Relaxed crystal structures

ScAsSe (P4/nmm), relaxed in r2SCAN+rVV10:
{"group": "P4/nmm", "origin": 2, "cell": {"a": 3.745, "c": 8.291}, "sites": [["Sc", "2c", 0.25, 0.25, 0.278], ["As", "2a", 0.75, 0.25, 0], ["Se", "2c", 0.25, 0.25, 0.6235]]}

YAsS (P4/nmm), relaxed in r2SCAN+rVV10:
{"group": "P4/nmm", "origin": 2, "cell": {"a": 3.803, "c": 8.484}, "sites": [["Y", "2c", 0.25, 0.25, 0.2906], ["As", "2a", 0.75, 0.25, 0], ["S", "2c", 0.25, 0.25, 0.6259]]}

YAsSe (P4/nmm), relaxed in r2SCAN+rVV10:
{"group": "P4/nmm", "origin": 2, "cell": {"a": 3.888, "c": 8.735}, "sites": [["Y", "2c", 0.25, 0.25, 0.2782], ["As", "2a", 0.75, 0.25, 0], ["Se", "2c", 0.25, 0.25, 0.6249]]}

YAsO (P4/nmm), relaxed in r2SCAN+rVV10:
{"group": "P4/nmm", "origin": 2, "cell": {"a": 3.527, "c": 7.666}, "sites": [["Y", "2c", 0.25, 0.25, 0.3247], ["As", "2a", 0.75, 0.25, 0], ["O", "2c", 0.25, 0.25, 0.6132]]}
